Relaxed point defects in Ga4SSe3 (Cm)

Each is one defect in a periodic cell, named by the atoms that it adds and removes. Nearby atoms may have rearranged, and its site needn't be the most stable one. Unless it was free, the lattice is the bulk crystal's, which may come from another functional.

One Ga vacancy (Ga23S6Se18, charge -1), relaxed in r2SCAN+rVV10:
47
Lattice="-4.2891 3.711 -7.9879 2.1379 -7.4219 -7.9843 -8.565 -3.711 7.9806" pbc="T T T"
Ga -2.07 -3.762 -14.738
Se -5.398 -5.489 -10.456
Se -2.077 -3.681 -10.448
Ga -7.635 -5.478 -9.405
Ga -4.278 -3.568 -9.402
Ga -4.296 0.038 -9.214
Ga -1.068 -5.489 -9.077
Ga -7.504 -5.662 -7.001
Ga -4.205 -3.753 -6.994
Ga -7.503 -1.865 -6.825
Ga -4.265 -0.083 -6.775
Ga -1.07 -5.633 -6.654
Ga -1.081 -1.93 -6.741
Se -5.069 -6.072 -6.594
S -8.509 -7.4 -5.776
S -2.197 -3.752 -5.777
Se -8.453 -3.81 -5.664
Se -5.346 -2.01 -5.67
Se -2.183 -7.451 -5.602
Se 1.151 -5.605 -5.576
Se -5.285 1.781 -5.579
Se -2.17 -0.089 -5.54
Se -1.114 -5.443 -2.521
Se -10.753 -0.045 -2.473
Se -7.528 -9.254 -2.38
S -4.36 -7.317 -2.364
Se -7.497 -5.454 -2.353
Se -4.347 -3.623 -2.364
Se -1.163 -1.791 -2.33
S -10.716 -3.676 -2.222
Se -7.47 -1.668 -2.004
S -4.465 0.093 -1.86
Ga -3.252 -5.539 -1.281
Ga -6.42 -7.372 -1.236
Ga -9.672 -5.517 -1.206
Ga -9.751 -1.845 -1.09
Ga -3.287 -1.821 -1.052
Ga -6.408 -3.682 -1.037
Ga -6.594 0.342 -0.875
Ga -6.363 -7.478 1.205
Ga -9.593 -1.903 1.338
Ga -6.407 -3.72 1.381
Ga -3.241 -1.869 1.369
S -4.229 -3.809 2.303
Se -7.489 -5.689 2.42
Se -7.464 -1.866 2.391
Ga -8.562 -3.677 6.775

One Ga vacancy (Ga23S6Se18, charge -3), relaxed in r2SCAN+rVV10:
47
Lattice="-4.2891 3.711 -7.9879 2.1379 -7.4219 -7.9843 -8.565 -3.711 7.9806" pbc="T T T"
Ga -2.133 -3.695 -14.736
Se -5.364 -5.574 -10.336
Se -2.1 -3.709 -10.341
Se -5.321 -1.849 -10.321
Ga -7.522 -5.532 -9.182
Ga -1.14 -5.549 -9.202
Ga -4.175 -3.72 -9.202
Ga -4.176 0.05 -9.207
Ga -1.143 -1.886 -7.694
Ga -4.295 -7.442 -6.771
Ga -7.538 -5.578 -6.751
Ga -1.137 -5.532 -6.76
Ga -4.188 -3.763 -6.766
Ga -7.497 -1.849 -6.755
Ga -4.214 0.024 -6.775
S -8.589 -7.398 -5.736
S -2.156 -3.77 -5.739
Se -2.161 -7.469 -5.585
Se -5.38 -5.601 -5.596
Se 1.055 -5.556 -5.603
Se -5.325 -1.867 -5.632
Se -2.128 0.007 -5.615
Se -5.373 1.852 -5.6
Se -8.556 -3.709 -5.546
Se -4.267 -3.72 -2.394
Se -7.515 -1.873 -2.351
Se -1.091 -1.827 -2.38
Se -10.72 0.042 -2.385
Se -7.498 -9.261 -2.342
Se -7.577 -5.588 -2.257
S -4.252 -7.411 -2.219
S -10.72 -3.666 -2.224
S -4.296 -0.027 -2.226
Ga -6.402 -7.358 -1.2
Ga -3.2 -5.584 -1.207
Ga -6.441 -3.784 -1.224
Ga -9.726 -1.913 -1.222
Ga -3.234 -1.84 -1.218
Ga -6.405 -0.025 -1.215
Ga -6.416 -7.374 1.231
Ga -6.396 -3.769 1.204
Ga -9.707 -1.852 1.216
Ga -3.227 -1.897 1.212
S -4.259 -3.727 2.242
Se -7.554 -5.561 2.288
Se -7.506 -1.873 2.357
Ga -8.572 -3.696 6.781

One Ga vacancy (Ga23S6Se18, charge -2, atomic moments summing to 0.7 μB), relaxed in r2SCAN+rVV10:
47
Lattice="-4.2891 3.711 -7.9879 2.1379 -7.4219 -7.9843 -8.565 -3.711 7.9806" pbc="T T T"
Ga -2.099 -3.727 -14.782
Se -2.144 -3.717 -10.414
Se -5.374 -1.856 -10.417
Se -5.296 -5.669 -10.125
Ga -1.062 -5.597 -9.224
Ga -7.531 -5.521 -9.206
Ga -4.287 -3.688 -9.202
Ga -4.265 -0.012 -9.228
Ga -7.516 -5.563 -6.778
Ga -1.087 -5.559 -6.8
Ga -4.299 -3.708 -6.777
Ga -1.11 -1.894 -6.782
Ga -7.527 -1.828 -6.783
Ga -4.305 0.002 -6.783
Se -2.319 -7.422 -5.921
Se -5.301 -5.695 -5.887
S -8.577 -7.42 -5.761
S -2.156 -3.72 -5.771
Se 1.084 -5.582 -5.627
Se -8.597 -3.692 -5.583
Se -5.381 -1.837 -5.587
Se -2.172 -0.026 -5.594
Se -5.352 1.862 -5.599
Se -7.465 -9.276 -2.437
Se -7.513 -5.565 -2.435
Se -4.29 -3.701 -2.435
Se -1.054 -1.859 -2.418
Se -10.691 0.005 -2.44
S -4.279 -7.4 -2.28
S -10.711 -3.719 -2.26
Se -7.433 -1.744 -2.147
S -4.355 0.003 -2.047
Ga -6.389 -7.408 -1.258
Ga -9.667 -5.56 -1.247
Ga -3.242 -5.57 -1.244
Ga -6.43 -3.726 -1.222
Ga -9.659 -1.88 -1.212
Ga -3.218 -1.825 -1.231
Ga -6.389 0.009 -0.238
Ga -6.424 -7.419 1.187
Ga -6.424 -3.705 1.203
Ga -3.225 -1.863 1.195
Ga -9.644 -1.846 1.214
Se -7.433 -1.739 2.115
S -4.287 -3.715 2.213
Se -7.517 -5.591 2.372
Ga -8.532 -3.712 6.726

One Se vacancy (Ga24S6Se17, charge +2), relaxed in r2SCAN+rVV10:
47
Lattice="-4.2891 3.711 -7.9879 2.1379 -7.4219 -7.9843 -8.565 -3.711 7.9806" pbc="T T T"
Ga -2.138 -3.711 -14.757
Se -5.388 -5.523 -10.397
Se -2.157 -3.668 -10.412
Se -5.372 -1.862 -10.359
Ga -1.085 -5.548 -9.328
Ga -7.522 -5.544 -9.167
Ga -4.281 -3.704 -9.199
Ga -4.266 -0.005 -9.198
Ga -4.656 -7.426 -6.932
Ga -0.888 -5.179 -6.922
Ga -4.244 -3.718 -6.77
Ga -4.278 -0.026 -6.757
Ga -7.531 -5.604 -6.723
Ga -7.501 -1.896 -6.733
Ga -1.07 -1.824 -6.747
S -8.601 -7.433 -5.715
S -2.133 -3.702 -5.709
Se -5.34 -1.88 -5.56
Se -5.402 1.861 -5.557
Se -5.297 -5.596 -5.545
Se 1.03 -5.583 -5.544
Se -8.578 -3.74 -5.524
Se -2.159 0.013 -5.54
Se -7.475 -9.267 -2.412
Se -7.496 -5.564 -2.377
Se -4.288 -3.734 -2.416
Se -7.515 -1.872 -2.413
Se -1.049 -1.848 -2.402
Se -10.701 0.011 -2.381
S -4.274 -7.424 -2.198
S -10.714 -3.699 -2.219
S -4.281 0.012 -2.24
Ga -6.424 0.014 -1.357
Ga -3.225 -1.844 -1.334
Ga -6.396 -7.413 -1.204
Ga -3.228 -5.593 -1.187
Ga -9.652 -5.522 -1.211
Ga -6.421 -3.708 -1.222
Ga -9.663 -1.868 -1.204
Ga -3.05 -2.227 1.075
Ga -6.404 -7.411 1.236
Ga -6.382 -3.711 1.208
Ga -9.68 -1.828 1.239
S -4.276 -3.725 2.283
Se -7.476 -5.557 2.411
Se -7.456 -1.84 2.423
Ga -8.559 -3.699 6.765

One Se vacancy (Ga24S6Se17, charge -2), loosely relaxed in r2SCAN+rVV10:
47
Lattice="-4.2891 3.711 -7.9879 2.1379 -7.4219 -7.9843 -8.565 -3.711 7.9806" pbc="T T T"
Ga -2.126 -3.79 -14.762
Se -5.406 -5.473 -10.478
Se -2.11 -3.705 -10.451
Se -5.373 -1.807 -10.442
Ga -1.095 -5.557 -9.185
Ga -7.542 -5.52 -9.195
Ga -4.269 -3.658 -9.201
Ga -4.278 -0.016 -9.203
Ga -7.231 -5.897 -6.753
Ga -4.151 -4.105 -6.755
Ga -7.473 -1.928 -6.783
Ga -1.036 -1.912 -6.79
Ga -4.298 -0.141 -6.769
Ga -4.768 -6.6 -6.705
Ga -1.087 -5.576 -6.746
S -8.638 -7.524 -5.735
Se -2.321 -7.361 -5.664
S -2.036 -3.704 -5.745
Se -5.308 -2.065 -5.657
Se 1.104 -5.612 -5.617
Se -8.423 -3.88 -5.637
Se -2.146 -0.072 -5.595
Se -5.425 1.764 -5.646
Se -7.491 -9.269 -2.386
Se -7.467 -5.528 -2.362
Se -4.297 -3.688 -2.394
Se -10.717 -0.023 -2.44
S -4.301 -7.374 -2.299
Se -7.491 -1.771 -2.314
Se -1.107 -1.84 -2.347
S -10.716 -3.707 -2.242
S -4.349 0.045 -2.171
Ga -6.363 -7.415 -1.218
Ga -9.663 -5.554 -1.245
Ga -3.221 -5.584 -1.24
Ga -6.423 -3.646 -1.178
Ga -9.671 -1.864 -1.19
Ga -3.286 -1.791 -1.186
Ga -6.504 0.195 -1.083
Ga -6.296 -7.491 1.216
Ga -3.335 -1.84 1.246
Ga -6.396 -3.616 1.251
Ga -9.637 -1.873 1.252
S -4.263 -3.769 2.219
Se -7.409 -5.576 2.336
Se -7.481 -1.716 2.339
Ga -8.539 -3.702 6.761

One Se vacancy (Ga24S6Se17, charge -4), loosely relaxed in r2SCAN+rVV10:
47
Lattice="-4.2891 3.711 -7.9879 2.1379 -7.4219 -7.9843 -8.565 -3.711 7.9806" pbc="T T T"
Ga -2.13 -3.665 -14.721
Se -5.259 -5.487 -10.276
Se -5.339 -1.809 -10.329
Ga -1.56 -2.676 -10.068
Ga -1.264 -5.124 -9.199
Ga -3.811 -3.622 -9.2
Ga -4.227 0.064 -9.238
Ga -7.393 -5.482 -9.125
Ga -1.326 -2.277 -7.385
Ga -1.09 -5.646 -6.759
Ga -4.354 -3.782 -6.771
Ga -4.301 -0.01 -6.807
Ga -4.288 -7.431 -6.691
Ga -7.476 -5.617 -6.681
Ga -7.479 -1.84 -6.723
Se -2.108 -0.169 -5.82
S -8.578 -7.478 -5.729
S -2.202 -3.805 -5.698
Se -8.58 -3.715 -5.556
Se -5.347 1.859 -5.579
Se 1.129 -5.563 -5.477
Se -5.375 -1.792 -5.507
Se -2.197 -7.514 -5.421
Se -5.396 -5.669 -5.419
Se -7.483 -9.243 -2.356
Se -10.653 0.113 -2.35
Se -7.412 -5.535 -2.349
S -10.755 -3.561 -2.268
Se -4.202 -3.609 -2.333
Se -7.479 -1.789 -2.34
Se -1.084 -1.73 -2.316
S -4.185 -7.379 -2.132
S -4.27 0.108 -2.145
Ga -6.376 -7.386 -1.235
Ga -3.14 -5.511 -1.167
Ga -6.385 -3.699 -1.246
Ga -9.693 -1.85 -1.243
Ga -6.357 0.06 -1.153
Ga -3.226 -1.682 -1.142
Ga -6.431 -7.449 1.198
Ga -6.423 -3.754 1.167
Ga -9.687 -1.888 1.172
Ga -3.265 -1.861 1.291
Se -7.661 -5.603 2.145
S -4.317 -3.745 2.255
Se -7.533 -1.914 2.371
Ga -8.533 -3.599 6.798

One Se vacancy (Ga24S6Se17, charge +1, atomic moments summing to 0.6 μB), loosely relaxed in r2SCAN+rVV10:
47
Lattice="-4.2891 3.711 -7.9879 2.1379 -7.4219 -7.9843 -8.565 -3.711 7.9806" pbc="T T T"
Ga -2.117 -3.714 -14.739
Se -2.159 -3.686 -10.372
Se -5.381 -1.849 -10.382
Se -5.364 -5.54 -10.335
Ga -1.115 -5.62 -9.334
Ga -7.522 -5.55 -9.151
Ga -4.298 -3.67 -9.181
Ga -4.273 -0.007 -9.192
Ga -1.148 -5.615 -6.861
Ga -3.988 -7.46 -6.831
Ga -4.266 -3.708 -6.754
Ga -4.323 0.015 -6.754
Ga -7.483 -5.617 -6.713
Ga -1.075 -1.886 -6.732
Ga -7.526 -1.832 -6.741
S -2.143 -3.784 -5.779
S -8.584 -7.424 -5.691
Se -5.224 -5.662 -5.644
Se 0.979 -5.611 -5.604
Se -5.367 -1.855 -5.567
Se -2.171 0.013 -5.563
Se -5.498 1.9 -5.642
Se -8.564 -3.722 -5.533
Se -7.475 -9.275 -2.378
Se -7.498 -5.574 -2.39
Se -4.297 -3.722 -2.402
Se -7.51 -1.862 -2.368
Se -1.055 -1.848 -2.385
Se -10.694 0.012 -2.392
S -4.287 0.016 -2.414
S -4.275 -7.426 -2.187
S -10.71 -3.71 -2.203
Ga -3.26 -1.786 -1.354
Ga -6.344 0 -1.32
Ga -6.401 -7.409 -1.183
Ga -3.231 -5.582 -1.189
Ga -9.642 -5.536 -1.193
Ga -6.435 -3.728 -1.206
Ga -9.67 -1.863 -1.187
Ga -3.356 -1.763 1.114
Ga -6.405 -3.731 1.227
Ga -6.436 -7.432 1.257
Ga -9.637 -1.798 1.252
S -4.282 -3.632 2.199
Se -7.401 -1.8 2.345
Se -7.492 -5.574 2.44
Ga -8.538 -3.707 6.781

One Se vacancy (Ga24S6Se17, charge -1, atomic moments summing to 0.6 μB), relaxed in r2SCAN+rVV10:
47
Lattice="-4.2891 3.711 -7.9879 2.1379 -7.4219 -7.9843 -8.565 -3.711 7.9806" pbc="T T T"
Ga -2.121 -3.745 -14.748
Se -5.393 -5.52 -10.542
Se -2.111 -3.712 -10.414
Se -5.367 -1.84 -10.388
Ga -4.289 -3.74 -9.257
Ga -1.078 -5.579 -9.189
Ga -7.483 -5.546 -9.237
Ga -4.266 -0.012 -9.19
Ga -4.673 -6.76 -6.757
Ga -7.226 -5.802 -6.781
Ga -1.082 -5.561 -6.754
Ga -4.226 -4.055 -6.794
Ga -7.492 -1.893 -6.765
Ga -1.064 -1.893 -6.762
Ga -4.293 -0.103 -6.756
S -8.586 -7.467 -5.76
S -2.108 -3.72 -5.763
Se -2.334 -7.34 -5.665
Se -5.317 -2.047 -5.654
Se 1.082 -5.595 -5.581
Se -8.426 -3.858 -5.629
Se -2.152 -0.042 -5.564
Se -5.417 1.799 -5.632
Se -7.483 -9.274 -2.388
Se -7.466 -5.55 -2.352
Se -4.296 -3.699 -2.398
Se -10.717 -0.015 -2.415
Se -1.096 -1.85 -2.347
Se -7.496 -1.803 -2.349
S -4.288 -7.402 -2.233
S -10.712 -3.714 -2.235
S -4.325 0.03 -2.201
Ga -6.38 -7.43 -1.188
Ga -3.231 -5.574 -1.213
Ga -9.655 -5.547 -1.221
Ga -6.423 -3.661 -1.187
Ga -9.663 -1.876 -1.196
Ga -3.276 -1.806 -1.196
Ga -6.474 0.139 -1.165
Ga -6.326 -7.477 1.246
Ga -6.398 -3.613 1.243
Ga -9.653 -1.866 1.243
Ga -3.33 -1.837 1.238
S -4.277 -3.742 2.24
Se -7.487 -1.675 2.325
Se -7.43 -5.558 2.368
Ga -8.552 -3.704 6.775

One Se vacancy (Ga24S6Se17, charge -3, atomic moments summing to 0.6 μB), loosely relaxed in r2SCAN+rVV10:
47
Lattice="-4.2891 3.711 -7.9879 2.1379 -7.4219 -7.9843 -8.565 -3.711 7.9806" pbc="T T T"
Ga -2.082 -3.77 -14.773
Se -2.101 -3.723 -10.476
Se -5.377 -1.804 -10.476
Se -5.408 -5.483 -10.435
Ga -1.092 -5.563 -9.189
Ga -7.579 -5.517 -9.169
Ga -4.266 -3.645 -9.18
Ga -4.28 -0.024 -9.229
Ga -1.096 -5.58 -6.751
Ga -7.484 -1.912 -6.804
Ga -1.078 -1.935 -6.806
Ga -4.301 -0.121 -6.798
Ga -7.164 -5.77 -6.719
Ga -4.281 -4.114 -6.728
Ga -4.759 -6.621 -6.513
S -8.597 -7.487 -5.755
S -2.087 -3.721 -5.77
Se -2.236 -7.415 -5.669
Se -5.333 -1.999 -5.659
Se 1.111 -5.601 -5.643
Se -8.489 -3.807 -5.634
Se -2.16 -0.071 -5.622
Se -5.357 1.776 -5.649
Se -10.707 -0.053 -2.475
Se -7.483 -9.28 -2.389
Se -7.472 -5.527 -2.392
Se -4.309 -3.673 -2.4
Se -1.099 -1.84 -2.373
S -4.305 -7.354 -2.334
Se -7.473 -1.758 -2.272
S -10.706 -3.717 -2.244
S -4.361 0.038 -2.139
Ga -9.665 -5.578 -1.263
Ga -3.22 -5.577 -1.267
Ga -6.356 -7.407 -1.243
Ga -6.431 -3.664 -1.171
Ga -9.665 -1.866 -1.188
Ga -3.267 -1.793 -1.188
Ga -6.517 0.221 -0.957
Ga -6.323 -7.474 1.186
Ga -3.27 -1.853 1.241
Ga -6.41 -3.685 1.256
Ga -9.625 -1.862 1.252
S -4.255 -3.768 2.195
Se -7.464 -5.63 2.333
Se -7.47 -1.815 2.343
Ga -8.511 -3.713 6.746

One S vacancy (Ga24S5Se18, charge +2), relaxed in r2SCAN+rVV10:
47
Lattice="-4.2891 3.711 -7.9879 2.1379 -7.4219 -7.9843 -8.565 -3.711 7.9806" pbc="T T T"
Ga -2.119 -3.717 -14.757
Se -5.363 -5.557 -10.449
Se -2.176 -3.705 -10.423
Se -5.356 -1.84 -10.432
Ga -1.142 -5.584 -9.227
Ga -4.304 -3.705 -9.211
Ga -4.229 0.047 -9.232
Ga -7.27 -5.958 -9.074
Ga -4.279 -7.435 -6.813
Ga -1.105 -5.558 -6.783
Ga -4.26 -3.716 -6.778
Ga -1.108 -1.873 -6.782
Ga -4.275 0.009 -6.794
Ga -7.495 -5.634 -6.667
Ga -7.497 -1.811 -6.672
S -2.146 -3.719 -5.777
S -8.583 -7.453 -5.732
Se -2.162 -7.434 -5.609
Se -5.323 -5.591 -5.587
Se 1.046 -5.598 -5.58
Se -8.577 -3.726 -5.632
Se -5.33 -1.852 -5.589
Se -2.154 -0.003 -5.599
Se -5.363 1.844 -5.621
Se -7.512 -9.278 -2.45
Se -4.287 -3.702 -2.461
Se -10.704 0.005 -2.46
Se -7.5 -5.555 -2.447
Se -7.489 -1.878 -2.433
Se -1.058 -1.823 -2.418
S -10.703 -3.705 -2.297
S -4.283 0.009 -2.299
Ga -6.376 -0.027 -1.267
Ga -9.702 -5.54 -1.248
Ga -6.417 -3.716 -1.221
Ga -9.637 -1.911 -1.243
Ga -3.215 -1.789 -1.248
Ga -6.869 -7.423 -1.095
Ga -2.992 -5.169 -1.088
Ga -6.394 -3.717 1.211
Ga -3.227 -1.87 1.196
Ga -9.658 -1.848 1.201
Ga -6.461 -7.435 1.307
S -4.288 -3.699 2.243
Se -7.513 -5.56 2.391
Se -7.496 -1.854 2.356
Ga -8.551 -3.689 6.764

One S vacancy (Ga24S5Se18, charge -2), loosely relaxed in r2SCAN+rVV10:
47
Lattice="-4.2891 3.711 -7.9879 2.1379 -7.4219 -7.9843 -8.565 -3.711 7.9806" pbc="T T T"
Ga -1.871 -4.024 -14.728
Se -5.319 -5.561 -10.436
Se -2.118 -3.675 -10.36
Se -5.358 -1.838 -10.376
Ga -1.056 -5.58 -9.201
Ga -7.495 -5.49 -9.197
Ga -4.288 -3.712 -9.226
Ga -4.273 0.032 -9.173
Ga -4.278 -7.452 -6.761
Ga -7.39 -5.951 -6.761
Ga -0.975 -5.615 -6.766
Ga -4.196 -3.749 -6.796
Ga -7.523 -1.962 -6.772
Ga -1.08 -1.798 -6.732
Ga -4.265 -0.033 -6.739
S -2.058 -3.72 -5.803
Se -8.519 -3.905 -5.655
Se -2.115 -7.473 -5.615
Se 1.206 -5.723 -5.649
Se -5.236 -5.556 -5.586
Se -5.349 -1.925 -5.619
Se -2.127 0.115 -5.641
Se -5.443 1.741 -5.571
Se -7.521 -9.239 -2.462
Se -10.751 0.1 -2.495
Se -7.512 -5.539 -2.382
Se -4.312 -3.694 -2.372
Se -1.082 -1.868 -2.433
S -4.295 -7.372 -2.295
Se -7.566 -1.818 -2.326
S -10.703 -3.632 -2.16
S -4.267 0.007 -2.232
Ga -6.395 -7.425 -1.25
Ga -3.242 -5.595 -1.22
Ga -9.66 -5.484 -1.18
Ga -6.464 -3.672 -1.188
Ga -3.206 -1.83 -1.22
Ga -6.393 0.028 -1.209
Ga -9.759 -1.686 -1.092
Ga -6.371 -7.524 1.184
Ga -6.48 -3.685 1.239
Ga -3.241 -1.962 1.209
Ga -10.123 -1.037 1.266
S -4.339 -3.801 2.192
Se -7.636 -1.81 2.296
Se -7.459 -5.644 2.362
Ga -8.592 -3.687 6.779

One S vacancy (Ga24S5Se18, charge -4), relaxed in r2SCAN+rVV10:
47
Lattice="-4.2891 3.711 -7.9879 2.1379 -7.4219 -7.9843 -8.565 -3.711 7.9806" pbc="T T T"
Ga -2.113 -3.695 -14.754
Se -5.353 -1.839 -10.367
Se -5.352 -5.574 -10.347
Se -2.141 -3.705 -10.323
Ga -7.786 -5.08 -9.341
Ga -1.041 -5.583 -9.185
Ga -4.332 -3.698 -9.209
Ga -4.287 -0.031 -9.21
Ga -7.544 -1.867 -6.97
Ga -7.506 -5.601 -6.881
Ga -4.284 -3.714 -6.76
Ga -1.043 -1.88 -6.77
Ga -4.309 -0.039 -6.784
Ga -4.295 -7.376 -6.745
Ga -1.043 -5.549 -6.747
S -2.136 -3.71 -5.764
S -8.615 -7.464 -5.674
Se -2.143 -7.427 -5.567
Se 1.09 -5.567 -5.573
Se -8.579 -3.718 -5.588
Se -5.358 -1.863 -5.584
Se -2.16 -0.023 -5.595
Se -5.362 1.836 -5.61
Se -5.311 -5.56 -5.507
Se -7.516 -9.274 -2.378
Se -7.533 -5.535 -2.392
Se -4.281 -3.67 -2.377
Se -10.697 -0.007 -2.379
Se -7.503 -1.837 -2.299
Se -1.098 -1.847 -2.328
S -10.711 -3.704 -2.185
S -4.288 0.012 -2.171
Ga -5.8 -7.42 -1.502
Ga -3.512 -6.1 -1.472
Ga -9.611 -5.531 -1.214
Ga -6.398 -3.757 -1.223
Ga -3.275 -1.859 -1.186
Ga -9.693 -1.833 -1.197
Ga -6.419 0.056 -1.187
Ga -6.368 -7.436 0.989
Ga -6.391 -3.735 1.227
Ga -3.261 -1.923 1.243
Ga -9.699 -1.806 1.238
S -4.313 -3.715 2.285
Se -7.481 -5.592 2.399
Se -7.512 -1.843 2.386
Ga -8.539 -3.664 6.75

One S vacancy (Ga24S5Se18, charge +1, atomic moments summing to 0.5 μB), loosely relaxed in r2SCAN+rVV10:
47
Lattice="-4.2891 3.711 -7.9879 2.1379 -7.4219 -7.9843 -8.565 -3.711 7.9806" pbc="T T T"
Ga -2.141 -3.734 -14.788
Se -2.153 -3.706 -10.46
Se -5.461 -5.519 -10.353
Se -5.419 -1.87 -10.358
Ga -1.105 -5.57 -9.25
Ga -4.271 -3.705 -9.235
Ga -4.258 0.019 -9.242
Ga -7.603 -5.421 -9.129
Ga -4.284 -7.431 -6.819
Ga -1.113 -5.545 -6.81
Ga -4.233 -3.72 -6.806
Ga -1.102 -1.879 -6.8
Ga -4.282 0.014 -6.807
Ga -7.545 -5.559 -6.662
Ga -7.541 -1.894 -6.656
S -8.593 -7.436 -5.771
S -2.137 -3.714 -5.766
Se -2.156 -7.433 -5.622
Se -5.339 -5.577 -5.626
Se 1.044 -5.595 -5.62
Se -5.335 -1.864 -5.631
Se -2.154 -0.006 -5.608
Se -5.368 1.838 -5.611
Se -8.578 -3.726 -5.432
Se -1.068 -1.853 -2.45
Se -7.449 -9.233 -2.381
Se -7.413 -5.625 -2.352
Se -4.274 -3.792 -2.373
Se -7.499 -1.849 -2.433
Se -10.696 0.094 -2.378
S -10.684 -3.695 -2.274
S -4.302 0.004 -2.297
Ga -9.651 -5.571 -1.263
Ga -3.219 -1.829 -1.263
Ga -6.415 0.01 -1.263
Ga -6.256 -7.457 -1.151
Ga -6.428 -3.699 -1.238
Ga -9.646 -1.854 -1.24
Ga -3.257 -5.668 -1.14
Ga -6.414 -3.693 1.189
Ga -3.218 -1.875 1.177
Ga -9.653 -1.838 1.198
Ga -6.373 -7.444 1.318
S -4.291 -3.715 2.192
Se -7.499 -5.568 2.353
Se -7.499 -1.843 2.374
Ga -8.573 -3.72 6.732

One S vacancy (Ga24S5Se18, charge -1, atomic moments summing to 0.6 μB), relaxed in r2SCAN+rVV10:
47
Lattice="-4.2891 3.711 -7.9879 2.1379 -7.4219 -7.9843 -8.565 -3.711 7.9806" pbc="T T T"
Ga -1.86 -3.925 -14.766
Se -5.328 -5.562 -10.4
Se -2.117 -3.688 -10.355
Se -5.357 -1.859 -10.377
Ga -7.518 -5.563 -9.24
Ga -1.074 -5.587 -9.182
Ga -4.279 -3.711 -9.2
Ga -4.268 0.002 -9.186
Ga -4.27 -7.44 -6.765
Ga -7.474 -5.915 -6.784
Ga -4.229 -3.725 -6.765
Ga -7.523 -1.923 -6.752
Ga -4.276 -0.026 -6.751
Ga -1.015 -5.589 -6.744
Ga -1.083 -1.797 -6.739
S -2.088 -3.699 -5.767
Se 1.197 -5.701 -5.65
Se -2.134 -7.45 -5.576
Se -5.308 -5.578 -5.602
Se -8.533 -3.89 -5.646
Se -5.355 -1.888 -5.585
Se -2.131 0.15 -5.648
Se -5.386 1.801 -5.6
Se -10.724 0.057 -2.56
Se -7.503 -9.261 -2.396
Se -7.509 -5.551 -2.396
Se -4.301 -3.709 -2.372
Se -1.081 -1.869 -2.401
Se -7.535 -1.831 -2.357
S -4.285 -7.404 -2.244
S -10.705 -3.661 -2.197
S -4.265 0.005 -2.233
Ga -6.4 -7.407 -1.223
Ga -3.228 -5.595 -1.205
Ga -9.653 -5.497 -1.19
Ga -6.456 -3.69 -1.202
Ga -3.223 -1.833 -1.209
Ga -9.725 -1.744 -1.176
Ga -6.384 0.013 -1.212
Ga -6.39 -7.483 1.205
Ga -6.476 -3.683 1.229
Ga -3.239 -1.916 1.225
Ga -10.018 -1.219 1.221
S -4.334 -3.762 2.212
Se -7.656 -1.792 2.295
Se -7.475 -5.613 2.384
Ga -8.52 -3.715 6.728

One S vacancy (Ga24S5Se18, charge -3, atomic moments summing to 0.6 μB), loosely relaxed in r2SCAN+rVV10:
47
Lattice="-4.2891 3.711 -7.9879 2.1379 -7.4219 -7.9843 -8.565 -3.711 7.9806" pbc="T T T"
Ga -1.786 -3.878 -14.707
Se -5.311 -5.573 -10.466
Se -2.121 -3.671 -10.385
Se -5.353 -1.853 -10.377
Ga -1.043 -5.581 -9.239
Ga -7.496 -5.467 -9.181
Ga -4.29 -3.74 -9.237
Ga -4.264 0.024 -9.171
Ga -4.288 -7.456 -6.766
Ga -1.001 -5.603 -6.802
Ga -4.236 -3.773 -6.799
Ga -7.526 -1.94 -6.797
Ga -7.544 -5.955 -6.738
Ga -1.098 -1.86 -6.733
Ga -4.257 -0.024 -6.733
S -2.101 -3.772 -5.808
Se -8.545 -3.835 -5.653
Se -2.106 -7.46 -5.64
Se 1.138 -5.664 -5.647
Se -5.292 -5.577 -5.61
Se -5.366 -1.925 -5.638
Se -2.134 -0.006 -5.614
Se -5.397 1.787 -5.595
Se -7.525 -9.227 -2.52
Se -1.07 -1.896 -2.458
Se -10.747 0.089 -2.455
Se -7.52 -5.537 -2.388
Se -4.305 -3.687 -2.404
S -4.306 -7.359 -2.336
Se -7.581 -1.824 -2.292
S -4.262 -0.006 -2.242
S -10.689 -3.615 -2.123
Ga -6.394 -7.437 -1.28
Ga -3.252 -5.596 -1.246
Ga -9.667 -5.49 -1.179
Ga -6.446 -3.679 -1.198
Ga -3.182 -1.837 -1.233
Ga -6.393 0.027 -1.217
Ga -9.769 -1.652 -0.953
Ga -6.381 -7.519 1.165
Ga -6.414 -3.697 1.228
Ga -3.195 -1.943 1.204
Ga -10.102 -1.066 1.488
S -4.275 -3.789 2.19
Se -7.453 -5.641 2.329
Se -7.53 -1.864 2.308
Ga -8.623 -3.676 6.793

One interstitial Ga atom (Ga25S6Se18, charge +3), relaxed in r2SCAN+rVV10:
49
Lattice="-4.2891 3.711 -7.9879 2.1379 -7.4219 -7.9843 -8.565 -3.711 7.9806" pbc="T T T"
Ga -2.131 -3.73 -14.459
Se -2.144 -3.762 -10.472
Se -5.393 -5.557 -10.39
Se -5.349 -1.836 -10.37
Ga -1.173 -5.601 -9.189
Ga -7.501 -5.45 -9.181
Ga -4.266 -3.715 -9.228
Ga -4.184 -0.052 -9.209
Ga -1.109 -1.968 -6.926
Ga -4.238 -7.336 -6.798
Ga -4.245 -3.716 -6.793
Ga -7.53 -1.828 -6.776
Ga -7.513 -5.598 -6.728
Ga -1.083 -5.532 -6.739
Ga -4.378 -0.006 -6.737
S -2.136 -3.688 -5.752
S -8.508 -7.457 -5.675
Se -2.066 -0.019 -5.734
Se -2.154 -7.409 -5.571
Se -5.348 -5.567 -5.589
Se -8.566 -3.716 -5.559
Se -5.368 -1.884 -5.599
Se 1.032 -5.526 -5.479
Se -5.406 1.785 -5.486
Se -7.464 -5.599 -2.493
Se -4.229 -3.678 -2.493
Se -7.513 -1.836 -2.494
Se -7.451 -9.353 -2.257
S -10.7 -3.739 -2.309
Se -10.829 0.038 -2.297
S -4.307 -0.001 -2.25
S -4.266 -7.379 -2.242
Se -1.025 -1.773 -2.24
Ga -9.628 -5.606 -1.365
Ga -6.395 -3.705 -1.385
Ga -9.638 -1.929 -1.339
Ga -6.443 -0.01 -1.268
Ga -6.347 -7.349 -1.225
Ga -3.225 -5.526 -1.222
Ga -3.318 -1.822 -1.198
Ga -6.321 -3.723 1.038
Ga -9.692 -1.765 1.086
Ga -6.377 -7.518 1.246
Ga -3.247 -1.877 1.254
S -4.324 -3.722 2.233
Se -7.525 -1.922 2.229
Se -7.528 -5.51 2.256
Ga -8.561 -3.687 3.976
Ga -8.572 -3.706 7.106
